Relaxed structures: RbAgCl2

In RbAgCl2, every Rb atom was replaced by K or Cs. Each began in the structure of RbAgCl2, and the atoms and the lattice relaxed within its symmetry.

RbAgCl2 (P-3m1), unstable to distortion according to a learned potential, relaxed in r2SCAN (VASP):
{"group": "P-3m1", "cell": {"a": 4.169, "c": 7.276}, "sites": [["Ag", "1b", 0, 0, 0.5], ["Cl", "2d", "1/3", "2/3", 0.7028], ["Rb", "1a", 0, 0, 0]]}

RbAgCl2 (P-3m1), unstable to distortion according to a learned potential, relaxed in PW91 (SIESTA):
{"group": "P-3m1", "cell": {"a": 4.233, "c": 7.295}, "sites": [["Ag", "1b", 0, 0, 0.5], ["Cl", "2d", "1/3", "2/3", 0.704], ["Rb", "1a", 0, 0, 0]]}

KAgCl2 (P-3m1), unstable to distortion according to a learned potential, relaxed in r2SCAN (VASP):
{"group": "P-3m1", "cell": {"a": 4.094, "c": 7.041}, "sites": [["Ag", "1b", 0, 0, 0.5], ["Cl", "2d", "1/3", "2/3", 0.7159], ["K", "1a", 0, 0, 0]]}

KAgCl2 (P-3m1), unstable to distortion according to a learned potential, relaxed in PBEsol (GPAW):
{"group": "P-3m1", "cell": {"a": 4.041, "c": 6.91}, "sites": [["Ag", "1b", 0, 0, 0.5], ["Cl", "2d", "1/3", "2/3", 0.7122], ["K", "1a", 0, 0, 0]]}

KAgCl2 (P-3m1), unstable to distortion according to a learned potential, relaxed in PW91 (SIESTA):
{"group": "P-3m1", "cell": {"a": 4.147, "c": 7.113}, "sites": [["Ag", "1b", 0, 0, 0.5], ["Cl", "2d", "1/3", "2/3", 0.7167], ["K", "1a", 0, 0, 0]]}

CsAgCl2 (P-3m1), unstable to distortion according to a learned potential, relaxed in r2SCAN (VASP):
{"group": "P-3m1", "cell": {"a": 4.244, "c": 7.589}, "sites": [["Ag", "1b", 0, 0, 0.5], ["Cl", "2d", "1/3", "2/3", 0.6881], ["Cs", "1a", 0, 0, 0]]}

CsAgCl2 (P-3m1), unstable to distortion according to a learned potential, relaxed in PBEsol (GPAW):
{"group": "P-3m1", "cell": {"a": 4.182, "c": 7.413}, "sites": [["Ag", "1b", 0, 0, 0.5], ["Cl", "2d", "1/3", "2/3", 0.6859], ["Cs", "1a", 0, 0, 0]]}

CsAgCl2 (P-3m1), unstable to distortion according to a learned potential, relaxed in PW91 (SIESTA):
{"group": "P-3m1", "cell": {"a": 4.316, "c": 7.538}, "sites": [["Ag", "1b", 0, 0, 0.5], ["Cl", "2d", "1/3", "2/3", 0.6907], ["Cs", "1a", 0, 0, 0]]}

KAgCl2 (P-3m1), held on the lattice of RbAgCl2, relaxed in r2SCAN (VASP):
{"group": "P-3m1", "cell": {"a": 4.169, "c": 7.276}, "sites": [["Ag", "1b", 0, 0, 0.5], ["Cl", "2d", "1/3", "2/3", 0.7146], ["K", "1a", 0, 0, 0]]}

KAgCl2 (P-3m1), held on the lattice of RbAgCl2, relaxed in PBEsol (GPAW):
{"group": "P-3m1", "cell": {"a": 4.115, "c": 7.134}, "sites": [["Ag", "1b", 0, 0, 0.5], ["Cl", "2d", "1/3", "2/3", 0.71], ["K", "1a", 0, 0, 0]]}

KAgCl2 (P-3m1), held on the lattice of RbAgCl2, relaxed in PW91 (SIESTA):
{"group": "P-3m1", "cell": {"a": 4.233, "c": 7.292}, "sites": [["Ag", "1b", 0, 0, 0.5], ["Cl", "2d", "1/3", "2/3", 0.7155], ["K", "1a", 0, 0, 0]]}
